Relaxed structures from a DFT study of a regular O atom near the interface of amorphous Al2O3 on amorphous InGa3Zn2O8

They can include metastable forms and reference structures, such as a clean host or a free molecule. Learned potentials proposed many of the starting structures, and made any amorphous part.

A reaction's end (Al52Ga30HIn10O158Zn20, charge +1), relaxed in r2SCAN:
271
Lattice="11 0 0 0 11 0 0 0 25.3497" pbc="T T T"
O 7.841 9.37 0.23
Ga 8.345 3.877 0.253
O 0.253 9.901 0.276
In 2.507 3.904 0.416
Zn 7.505 0.312 0.702
Zn 3.587 0.71 0.678
O 5.732 7.186 0.892
Ga 9.555 9.092 0.931
Ga 5.548 5.229 0.961
Ga 3.297 7.312 1.034
O 3.681 5.478 1.149
O 5.752 3.188 1.204
O 8.882 5.445 1.246
In 10.903 6.174 1.232
O 1.432 7.722 1.229
O 2.95 2.314 1.691
O 8.957 2.836 1.673
Zn 10.912 2.869 1.713
O 3.246 10.156 1.748
O 0.331 0.976 1.761
Zn 1.397 9.782 1.897
O 8.947 10.552 2.132
O 6.247 0.377 2.195
O 9.834 7.796 2.347
O 0.715 4.495 2.365
Ga 6.016 2.121 2.628
O 3.874 7.841 2.746
O 6.006 5.464 2.817
Zn 8.288 6.434 2.855
Ga 10.234 0.392 3.154
Ga 5.596 7.28 3.16
O 7.245 8.003 3.238
Zn 8.643 3.782 3.291
Ga 2.797 2.037 3.472
Ga 3.805 9.909 3.46
In 7.243 10.027 3.467
O 0.337 9.856 3.614
O 4.624 2.557 3.882
Zn 4.756 4.598 3.933
O 7.241 2.52 3.963
O 0.933 6.745 4.002
Ga 10.7 8.1 3.955
Ga 1.237 4.83 4.099
O 2.814 0.378 4.162
O 10.009 1.877 4.283
Zn 2.822 7.142 4.323
O 8.718 5.287 4.441
O 5.372 9.839 4.409
O 1.715 2.962 4.599
O 3.076 5.199 4.695
O 8.627 10.747 4.887
O 2.898 8.94 5.029
O 5.053 7.238 5.061
Zn 1.555 10.366 5.141
Ga 8.315 1.602 5.188
Ga 5.5 2.497 5.564
O 9.999 8.027 5.647
O 5.891 4.303 5.658
Zn 10.752 2.876 5.838
O 0.501 4.703 5.864
Ga 4.576 8.857 5.932
O 6.691 1.222 6.163
In 7.797 5.028 6.344
Zn 4.797 5.92 6.373
O 8.778 2.96 6.499
In 2.458 3.859 6.531
Zn 10.751 6.35 6.457
In 9.132 9.652 6.624
O 4.063 2.444 6.747
O 0.504 10.284 6.71
O 4.516 10.444 6.973
O 7.116 9.189 7.209
Ga 6.285 10.808 7.322
O 0.982 2.453 7.422
O 6.317 6.077 7.623
O 1.174 7.05 7.62
O 3.649 5.13 7.733
O 9.205 6.005 7.697
Zn 1.504 0.577 7.779
O 4.169 8.047 7.76
Ga 0.816 8.779 7.826
O 8.942 0.281 7.972
In 8.016 2.124 8.401
Ga 4.456 1.906 8.454
O 6.118 1.109 8.7
Zn 2.847 6.721 8.711
O 10.075 8.962 8.652
Ga 3.844 9.803 8.66
O 7.096 3.962 8.848
In 6.119 7.855 8.799
O 3.154 0.737 8.9
Ga 5.39 4.846 8.865
O 2.021 9.554 8.9
Ga 9.351 7.313 9.075
Ga 0.401 2.701 9.2
Zn 8.735 4.821 9.428
O 9.643 3.092 9.486
O 0.29 0.841 9.631
O 4.519 3.305 9.641
O 5.426 9.683 9.655
Ga 9.648 10.798 9.657
O 1.622 3.952 9.797
O 4.859 6.294 9.947
O 7.78 7.506 9.955
Zn 1.92 0.037 10.396
O 9.93 6.099 10.357
O 8.241 0.902 10.472
Zn 6.327 0.18 10.558
O 2.04 6.929 10.592
Ga 3.101 3.359 10.809
In 0.711 5.402 11.135
O 2.994 9.777 11.328
O 10.128 10.032 11.372
O 2.478 1.761 11.504
In 9.138 2.492 11.637
Zn 8.003 6.382 11.645
Ga 4.539 6.327 11.773
Ga 2.231 8.246 11.899
H 10.238 10.907 11.914
O 5.346 0.991 12.036
O 10.972 3.5 11.952
O 8.22 4.425 12.039
O 3.582 4.664 12.031
O 6.188 6.87 12.364
Zn 3.736 0.096 12.526
O 10.368 1.073 12.826
Ga 1.164 1.557 12.818
O 3.565 7.438 12.946
Ga 9.94 8.989 12.935
O 8.566 7.802 12.96
O 0.708 8.277 13.046
O 0.608 5.622 13.258
Ga 6.21 1.84 13.382
O 2.022 0.059 13.501
Ga 6.79 8.206 13.526
O 8.066 2.058 13.558
O 6.029 3.656 13.62
Al 0.07 4.023 13.675
O 6.613 10.004 13.75
Zn 4.142 4.109 13.762
Al 7.845 4.103 13.757
O 1.329 2.855 14.058
Al 0.741 6.997 14.303
O 9.769 10.001 14.472
Ga 9.469 0.905 14.609
O 9.55 3.989 14.558
O 7.54 5.602 14.748
Al 3.797 7.473 14.798
O 4.261 5.677 14.999
O 5.549 1.339 15.088
O 5.807 7.595 15.065
O 3.418 9.276 15.067
Al 2.058 10.454 15.137
O 2.152 6.751 15.252
O 10.376 7.261 15.348
Al 6.514 10.818 15.286
O 3.344 3.405 15.491
Al 5.93 5.767 15.604
Al 8.801 6.481 15.731
Al 1.501 2.499 15.839
O 8.095 0.358 15.902
O 10.584 1.885 15.865
Al 2.608 5.099 15.883
O 2.344 0.944 16.029
Al 10.012 8.979 15.999
O 0.752 9.631 16.043
O 0.897 4.266 16.084
O 8.31 8.207 16.072
Al 4.849 2.672 16.155
Al 9.889 3.553 16.378
O 5.891 4.099 16.449
O 5.793 9.791 16.493
Al 6.64 8.201 16.724
Al 4.129 9.345 16.712
O 8.181 2.844 16.944
O 9.058 5.156 16.908
O 4.139 7.636 17.005
O 6.768 6.359 17.151
Al 7.399 4.388 17.357
Al 8.064 1.19 17.476
O 2.732 5.293 17.624
O 2.993 10.189 17.639
O 4.414 1.933 17.654
O 1.646 2.518 17.795
Al 1.246 9.61 17.772
Al 2.787 1.015 17.917
O 10.277 9.098 18.075
O 10.403 3.441 18.207
Al 1.279 4.329 18.245
Al 2.981 6.968 18.156
O 1.508 7.942 18.227
O 6.633 0.605 18.328
O 6.942 8.531 18.448
O 9.463 0.785 18.481
O 1.002 0.184 18.594
Al 0.027 1.785 18.558
O 0.217 5.719 18.565
Al 7.348 6.826 18.92
Al 10.858 7.417 18.94
Al 9.569 5.04 18.953
O 7.604 4.771 19.075
O 9.095 6.855 19.066
Al 5.237 1.555 19.212
Al 9.548 10.215 19.344
Al 6.479 10.058 19.37
O 3.508 0.929 19.667
O 4.84 9.342 19.686
O 3.555 6.807 19.796
O 1.959 4.24 20.042
O 6.046 2.918 20.135
O 6.06 6.443 20.085
O 8.05 10.042 20.235
O 0.561 1.869 20.269
Al 1.085 0.124 20.486
Al 6.236 4.705 20.525
O 5.82 0.466 20.631
O 2.22 9.726 20.606
O 9.868 4.698 20.681
O 0.285 7.489 20.663
Al 5.001 7.82 20.668
Al 3.891 10.478 20.687
Al 3.014 5.48 20.803
O 10.538 10.292 20.769
Al 1.386 3.037 21.231
O 4.456 4.624 21.411
Al 6.65 1.83 21.491
Al 0.128 5.824 21.529
Al 1.825 8.13 21.54
O 6.333 8.542 21.685
O 1.882 6.227 21.93
O 3.682 8.156 21.926
Al 7.685 9.554 21.907
O 8.328 2.345 21.997
O 7.263 4.886 22.041
O 2.765 2.439 22.242
Al 8.954 4.22 22.16
O 1.099 0.369 22.286
O 0.487 3.963 22.405
O 4.009 10.921 22.502
Al 10.711 10.16 22.591
Al 4.2 3.392 22.662
O 9.181 9.053 22.729
O 9.868 6.036 22.767
O 7.183 0.078 22.881
O 5.699 2.467 22.853
Al 2.565 0.818 23.047
O 0.889 8.801 23.046
Al 8.51 1.337 23.472
Al 6.648 5.758 23.466
Al 9.313 7.468 23.547
Al 4.266 7.899 23.535
O 5.077 6.388 23.601
Al 5.457 10.777 23.557
O 10.024 0.478 23.878
O 9.309 3.804 23.973
Al 0.076 3.976 24.079
O 7.656 7.096 24.063
O 5.426 9.126 24.214
O 4.083 3.479 24.425
O 2.142 0.577 24.708
O 2.919 8.012 24.68
Al 5.752 2.604 24.767
O 6.689 4.558 24.838
Al 1.088 8.389 24.796
O 5.179 0.865 24.919
O 7.587 1.923 24.885
O 0.953 5.177 25.017
O 10.305 7.697 25.007
O 0.535 2.611 25.109
Al 6.647 8.168 25.095
Al 0.422 0.765 25.222

A reaction's end (Al52Ga30HIn10O158Zn20, charge +1), relaxed in r2SCAN:
271
Lattice="11 0 0 0 11 0 0 0 25.3497" pbc="T T T"
O 7.843 9.372 0.232
Ga 8.345 3.902 0.258
O 0.262 9.902 0.285
In 2.502 3.904 0.429
Zn 7.516 0.315 0.707
Zn 3.586 0.697 0.68
O 5.634 7.198 0.807
Ga 9.562 9.093 0.93
Ga 5.535 5.232 0.962
Ga 3.383 7.33 1.012
O 5.769 3.193 1.21
O 3.674 5.47 1.165
O 8.905 5.463 1.23
In 10.936 6.186 1.237
O 1.477 7.722 1.214
O 2.966 2.304 1.686
O 8.946 2.85 1.674
Zn 10.898 2.872 1.712
O 3.266 10.131 1.738
O 0.332 0.987 1.765
Zn 1.419 9.728 1.898
O 8.958 10.552 2.137
O 6.257 0.373 2.2
O 0.738 4.485 2.348
O 9.848 7.8 2.34
Ga 6.03 2.117 2.63
O 6.01 5.493 2.807
Zn 8.295 6.43 2.841
O 3.893 7.834 2.768
Ga 10.256 0.384 3.157
Ga 5.599 7.288 3.25
O 7.245 8.009 3.161
Zn 8.645 3.773 3.306
Ga 2.815 2.026 3.466
Ga 3.826 9.889 3.454
In 7.262 10.027 3.476
O 0.358 9.848 3.608
O 4.637 2.558 3.878
Zn 4.768 4.594 3.922
O 7.251 2.507 3.971
O 0.927 6.733 3.966
Ga 10.701 8.098 3.955
O 2.843 0.365 4.15
Ga 1.25 4.82 4.085
O 10.015 1.871 4.284
Zn 2.8 7.142 4.317
O 8.71 5.287 4.437
O 5.391 9.807 4.406
O 1.736 2.957 4.589
O 3.089 5.208 4.688
O 8.647 10.73 4.906
O 2.916 8.928 5.035
O 5.103 7.234 5.106
Zn 1.58 10.365 5.134
Ga 8.325 1.585 5.199
Ga 5.514 2.489 5.563
O 5.899 4.299 5.649
O 10 8.016 5.638
Zn 10.757 2.872 5.839
O 0.505 4.695 5.842
Ga 4.587 8.852 5.95
O 6.697 1.203 6.158
In 7.803 5.018 6.347
Zn 4.797 5.901 6.388
O 8.788 2.939 6.512
In 2.467 3.858 6.52
Zn 10.758 6.343 6.453
O 4.071 2.44 6.738
In 9.143 9.637 6.655
O 0.522 10.285 6.694
O 4.525 10.441 6.975
O 7.115 9.177 7.202
Ga 6.296 10.8 7.334
O 0.997 2.46 7.416
O 6.325 6.061 7.632
O 1.231 7.035 7.553
O 3.65 5.117 7.74
O 9.218 5.986 7.693
Zn 1.501 0.572 7.775
O 4.184 8.04 7.769
Ga 0.838 8.757 7.789
O 8.936 0.245 8.043
Ga 4.454 1.893 8.445
In 8.036 2.111 8.431
O 10.1 8.903 8.572
O 6.122 1.111 8.698
Zn 2.846 6.708 8.721
Ga 3.851 9.798 8.665
In 6.128 7.852 8.798
O 3.154 0.72 8.889
O 7.109 3.951 8.854
Ga 5.406 4.838 8.873
O 2.028 9.526 8.887
Ga 9.373 7.305 9.08
Ga 0.423 2.703 9.192
Zn 8.744 4.83 9.395
O 9.672 3.113 9.497
O 0.305 0.855 9.623
O 4.53 3.296 9.63
O 5.443 9.69 9.652
Ga 9.647 10.814 9.743
O 1.62 3.952 9.832
O 4.865 6.288 9.95
O 7.79 7.49 9.944
O 9.932 6.085 10.366
Zn 1.891 10.987 10.376
O 8.233 0.972 10.504
Zn 6.334 0.2 10.555
O 2.029 6.9 10.599
Ga 3.123 3.366 10.804
In 0.691 5.374 11.183
O 2.998 9.757 11.306
O 10.15 9.972 11.304
O 2.529 1.744 11.461
In 9.145 2.565 11.636
Zn 8.002 6.402 11.643
Ga 4.537 6.335 11.773
Ga 2.209 8.237 11.886
O 3.617 4.653 12.039
O 5.365 0.985 12.052
O 10.982 3.492 12.061
O 8.197 4.445 12.052
H 10.304 0.172 12.166
O 6.183 6.88 12.374
Zn 3.749 0.079 12.495
O 10.413 1.029 12.737
Ga 1.217 1.564 12.75
Ga 9.924 9.014 12.843
O 3.556 7.446 12.939
O 8.562 7.806 12.977
O 0.697 8.293 13.043
O 0.628 5.63 13.282
Ga 6.25 1.802 13.403
O 2.032 0.049 13.474
Ga 6.79 8.21 13.539
O 8.115 1.991 13.564
O 6.068 3.619 13.651
Al 0.149 4.043 13.843
Zn 4.182 4.094 13.764
Al 7.846 4.143 13.769
O 6.598 10.007 13.783
O 1.383 2.779 14.031
Al 0.732 7.026 14.302
O 9.747 10.023 14.422
Ga 9.411 0.891 14.643
O 9.519 3.995 14.561
O 7.52 5.625 14.763
Al 3.787 7.482 14.782
O 4.248 5.679 14.985
O 5.557 1.342 15.113
O 5.79 7.605 15.078
O 3.409 9.277 15.079
Al 2.05 10.456 15.116
O 2.146 6.781 15.254
Al 6.488 10.808 15.322
O 10.365 7.274 15.353
O 3.342 3.409 15.495
Al 5.908 5.787 15.621
Al 8.792 6.497 15.735
O 10.557 1.888 15.834
Al 1.527 2.497 15.808
O 0.849 4.28 15.831
Al 2.579 5.109 15.841
O 8.076 0.329 15.946
Al 9.991 8.998 15.95
O 2.339 0.935 16.03
O 0.725 9.652 16.026
O 8.297 8.224 16.073
Al 4.845 2.679 16.166
Al 9.849 3.55 16.363
O 5.872 4.117 16.465
O 5.766 9.787 16.528
Al 6.631 8.208 16.741
Al 4.103 9.328 16.731
O 9.047 5.163 16.911
O 8.159 2.848 16.95
O 4.125 7.617 17.017
O 6.761 6.37 17.164
Al 7.384 4.402 17.363
Al 8.041 1.196 17.5
O 2.66 5.279 17.59
O 2.968 10.185 17.646
O 4.399 1.939 17.662
O 1.635 2.563 17.749
Al 1.216 9.619 17.761
Al 2.773 1.014 17.908
Al 2.946 6.953 18.142
O 10.277 9.119 18.092
O 10.412 3.459 18.177
O 1.489 7.947 18.212
O 6.614 0.611 18.345
Al 1.292 4.325 18.349
O 9.455 0.809 18.487
Al 0.017 1.798 18.539
O 6.941 8.535 18.466
O 0.997 0.213 18.573
O 0.22 5.719 18.586
Al 9.559 5.051 18.949
Al 7.343 6.83 18.931
Al 10.849 7.431 18.94
O 7.604 4.774 19.08
O 9.092 6.861 19.06
Al 5.219 1.558 19.223
Al 9.544 10.236 19.347
Al 6.465 10.058 19.388
O 3.482 0.937 19.669
O 4.816 9.348 19.665
O 3.541 6.787 19.776
O 6.046 2.914 20.141
O 1.975 4.234 20.075
O 6.049 6.439 20.085
O 0.567 1.897 20.246
O 8.047 10.075 20.235
Al 1.085 0.147 20.474
Al 6.231 4.702 20.533
O 5.794 0.464 20.639
Al 4.992 7.825 20.644
O 2.202 9.739 20.598
O 9.868 4.702 20.675
O 0.275 7.503 20.664
Al 3.878 10.479 20.684
Al 3.021 5.492 20.831
O 10.536 10.319 20.768
Al 1.382 3.029 21.26
O 4.456 4.615 21.412
Al 6.65 1.821 21.498
Al 0.116 5.839 21.53
Al 1.812 8.148 21.536
O 6.334 8.567 21.635
O 1.87 6.24 21.933
O 3.674 8.169 21.897
Al 7.687 9.568 21.901
O 8.331 2.35 21.995
O 7.267 4.886 22.04
Al 8.958 4.22 22.159
O 1.094 0.405 22.274
O 2.766 2.45 22.264
O 0.47 3.964 22.409
O 3.997 10.924 22.499
Al 10.711 10.181 22.591
Al 4.206 3.398 22.677
O 9.18 9.063 22.726
O 9.855 6.045 22.763
O 7.182 0.097 22.867
O 5.7 2.464 22.859
O 0.895 8.826 23.042
Al 2.562 0.823 23.053
Al 8.516 1.352 23.477
Al 6.648 5.765 23.459
O 5.073 6.388 23.515
Al 4.273 7.906 23.505
Al 5.453 10.795 23.545
Al 9.311 7.479 23.552
O 10.026 0.482 23.882
O 9.305 3.804 23.976
Al 0.072 3.975 24.087
O 7.649 7.109 24.061
O 5.439 9.137 24.173
O 4.092 3.488 24.439
O 2.14 0.569 24.709
O 2.937 8.018 24.656
Al 5.754 2.603 24.777
O 6.687 4.578 24.842
Al 1.108 8.393 24.79
O 5.176 0.866 24.92
O 7.585 1.923 24.888
O 0.956 5.178 25.01
O 10.319 7.704 25.001
O 0.537 2.61 25.111
Al 6.637 8.185 25.086
Al 0.427 0.763 25.238

A reaction's end (Al52Ga30HIn10O158Zn20, charge +1), relaxed in r2SCAN:
271
Lattice="11 0 0 0 11 0 0 0 25.3497" pbc="T T T"
O 7.851 9.38 0.227
Ga 8.353 3.902 0.252
O 0.275 9.911 0.284
In 2.51 3.904 0.434
Zn 7.519 0.321 0.704
Zn 3.605 0.688 0.676
O 5.622 7.202 0.783
Ga 9.572 9.102 0.92
Ga 5.539 5.239 0.966
Ga 3.407 7.335 1.015
O 5.782 3.195 1.216
O 3.679 5.47 1.17
O 8.921 5.464 1.21
In 10.95 6.19 1.226
O 1.491 7.726 1.216
O 2.987 2.295 1.683
O 8.957 2.846 1.667
Zn 10.904 2.882 1.7
O 3.287 10.121 1.734
O 0.347 1 1.758
Zn 1.438 9.731 1.891
O 8.966 10.554 2.139
O 6.257 0.362 2.194
O 0.771 4.482 2.33
O 9.851 7.801 2.316
Ga 6.026 2.104 2.629
O 6.006 5.499 2.812
Zn 8.301 6.421 2.824
O 3.901 7.825 2.786
Ga 10.27 0.392 3.143
O 7.245 8.001 3.148
Zn 8.642 3.748 3.303
Ga 5.602 7.284 3.298
Ga 2.818 2.003 3.459
Ga 3.829 9.872 3.458
In 7.264 10.018 3.471
O 0.371 9.856 3.592
O 4.638 2.541 3.884
Zn 4.767 4.577 3.912
Ga 10.705 8.11 3.923
O 7.249 2.48 3.97
O 0.914 6.721 3.976
O 2.838 0.345 4.149
Ga 1.273 4.797 4.073
O 10.01 1.853 4.292
Zn 2.786 7.137 4.33
O 8.703 5.271 4.404
O 5.394 9.797 4.412
O 1.75 2.937 4.585
O 3.098 5.204 4.687
O 8.616 10.715 4.927
O 2.915 8.92 5.044
O 5.117 7.233 5.143
Zn 1.571 10.353 5.146
Ga 8.313 1.561 5.201
Ga 5.496 2.476 5.576
O 5.896 4.284 5.646
O 9.99 8.037 5.588
Zn 10.739 2.869 5.841
O 0.52 4.669 5.822
Ga 4.584 8.855 5.965
O 6.689 1.214 6.201
In 7.799 5.016 6.326
Zn 4.787 5.872 6.393
Zn 10.789 6.357 6.351
O 8.772 2.932 6.5
In 2.447 3.84 6.535
In 9.121 9.607 6.665
O 0.491 10.277 6.696
O 4.062 2.437 6.762
O 4.512 10.441 6.993
O 7.088 9.172 7.212
O 0.949 2.447 7.447
Ga 6.28 10.799 7.372
O 9.248 5.94 7.505
O 1.274 7.029 7.467
O 6.301 6.026 7.653
Zn 1.464 0.556 7.792
O 3.631 5.104 7.752
O 4.155 8.042 7.787
Ga 0.81 8.723 7.773
O 8.905 0.256 8.043
In 7.998 2.163 8.386
Ga 4.44 1.894 8.476
O 10.062 8.747 8.515
O 6.119 1.121 8.734
Zn 2.817 6.701 8.711
Ga 3.812 9.79 8.676
In 6.095 7.839 8.795
O 3.133 0.719 8.897
Ga 5.363 4.831 8.903
Ga 9.284 7.095 8.914
O 1.971 9.547 8.879
O 7.053 3.939 8.985
Ga 0.352 2.718 9.214
O 9.59 3.04 9.579
O 5.42 9.687 9.649
O 0.263 0.857 9.68
O 4.463 3.293 9.659
Ga 9.6 10.911 9.734
O 1.573 3.949 9.842
O 7.782 7.446 9.884
Zn 8.507 4.665 10.009
O 4.839 6.293 9.974
O 9.888 6.057 10.344
Zn 1.903 0.035 10.39
Zn 6.3 0.17 10.587
O 8.217 0.841 10.611
O 1.949 6.939 10.573
H 10.317 8.835 10.596
Ga 3.062 3.353 10.842
O 10.131 9.652 11.081
In 0.653 5.377 11.175
O 2.995 9.771 11.296
O 2.448 1.736 11.502
Zn 8.038 6.589 11.674
In 9.205 2.377 11.752
Ga 4.566 6.338 11.799
Ga 2.222 8.244 11.874
O 5.323 1.016 12.048
O 8.218 4.471 12.008
O 3.582 4.675 12.042
O 10.957 3.483 12.075
O 6.205 6.955 12.377
Zn 3.715 0.107 12.513
Ga 1.115 1.497 12.808
O 10.349 0.935 12.88
O 3.562 7.457 12.931
Ga 9.981 9.194 12.949
O 8.586 7.978 12.967
O 0.695 8.338 13.035
O 0.616 5.649 13.268
Ga 6.2 1.865 13.386
O 2.025 0.02 13.499
O 8.055 2.093 13.581
O 6.036 3.691 13.601
Ga 6.8 8.288 13.559
Al 7.854 4.14 13.736
Al 0.166 4.049 13.846
Zn 4.142 4.117 13.768
O 6.598 10.079 13.779
O 1.396 2.776 14.029
Al 0.732 7.049 14.286
O 9.531 4.004 14.56
O 9.764 10.032 14.556
Ga 9.482 0.927 14.656
O 7.546 5.645 14.732
Al 3.797 7.507 14.784
O 4.26 5.712 14.985
O 5.543 1.39 15.105
O 5.813 7.634 15.076
O 3.449 9.299 15.083
Al 2.082 10.465 15.147
O 2.151 6.81 15.236
Al 6.501 10.872 15.322
O 10.385 7.28 15.363
O 3.344 3.444 15.505
Al 5.932 5.805 15.595
Al 8.808 6.507 15.728
Al 1.539 2.522 15.811
O 0.863 4.313 15.815
Al 2.58 5.144 15.844
O 8.082 0.412 15.925
O 10.593 1.922 15.895
O 2.36 0.961 16.038
Al 10.032 8.982 16.041
O 8.32 8.225 16.095
O 0.78 9.636 16.054
Al 4.848 2.715 16.169
Al 9.861 3.58 16.371
O 5.894 4.139 16.442
O 5.803 9.816 16.52
Al 6.654 8.227 16.742
Al 4.143 9.352 16.736
O 9.059 5.189 16.913
O 8.177 2.884 16.976
O 4.139 7.642 17.022
O 6.769 6.381 17.156
Al 7.392 4.435 17.363
Al 8.055 1.229 17.501
O 2.666 5.309 17.592
O 3.009 10.214 17.648
O 4.419 1.975 17.668
O 1.658 2.593 17.753
Al 1.27 9.638 17.78
Al 2.796 1.046 17.91
O 10.285 9.132 18.078
O 10.434 3.491 18.185
Al 2.968 6.976 18.153
O 1.511 7.969 18.243
O 6.63 0.629 18.344
Al 1.304 4.348 18.359
O 9.472 0.826 18.48
Al 0.034 1.82 18.518
O 6.949 8.549 18.469
O 1.018 0.232 18.569
O 0.234 5.745 18.591
Al 7.356 6.845 18.934
Al 9.573 5.073 18.952
Al 10.864 7.448 18.955
O 7.614 4.804 19.082
O 9.105 6.884 19.068
Al 5.239 1.579 19.224
Al 9.556 10.256 19.342
Al 6.478 10.075 19.39
O 3.502 0.961 19.67
O 4.829 9.366 19.665
O 3.561 6.802 19.785
O 6.067 2.933 20.141
O 1.989 4.255 20.079
O 6.064 6.458 20.094
O 0.579 1.916 20.234
O 8.064 10.092 20.232
Al 1.095 0.17 20.47
Al 6.245 4.72 20.538
O 5.812 0.482 20.638
Al 5.007 7.844 20.649
O 2.214 9.76 20.592
O 9.881 4.721 20.677
O 0.285 7.52 20.678
Al 3.891 10.499 20.682
Al 3.038 5.508 20.838
O 10.552 10.331 20.76
Al 1.395 3.042 21.255
O 4.47 4.624 21.411
Al 6.667 1.838 21.498
Al 0.132 5.851 21.537
Al 1.827 8.167 21.539
O 6.348 8.594 21.634
O 1.886 6.258 21.938
O 3.686 8.193 21.899
Al 7.705 9.586 21.9
O 8.347 2.362 21.991
O 7.281 4.897 22.043
Al 8.972 4.233 22.159
O 1.103 0.425 22.269
O 2.777 2.464 22.262
O 0.484 3.979 22.404
O 4.01 10.942 22.495
Al 10.725 10.194 22.587
Al 4.218 3.409 22.678
O 9.196 9.073 22.722
O 9.866 6.051 22.768
O 7.199 0.111 22.867
O 5.713 2.477 22.86
Al 2.574 0.836 23.05
O 0.914 8.848 23.043
Al 8.533 1.369 23.477
Al 6.657 5.774 23.461
O 5.083 6.398 23.491
Al 9.32 7.488 23.549
Al 4.282 7.915 23.505
Al 5.468 10.805 23.538
O 10.04 0.493 23.88
O 9.319 3.801 23.971
Al 0.086 3.982 24.083
O 7.658 7.119 24.061
O 5.447 9.148 24.169
O 4.102 3.494 24.441
O 2.155 0.572 24.706
O 2.948 8.022 24.658
Al 5.763 2.612 24.779
O 6.692 4.585 24.844
Al 1.123 8.401 24.789
O 5.192 0.872 24.916
O 7.597 1.934 24.888
O 0.97 5.185 25.003
O 10.336 7.715 24.991
O 0.556 2.617 25.103
Al 6.642 8.195 25.084
Al 0.443 0.77 25.233
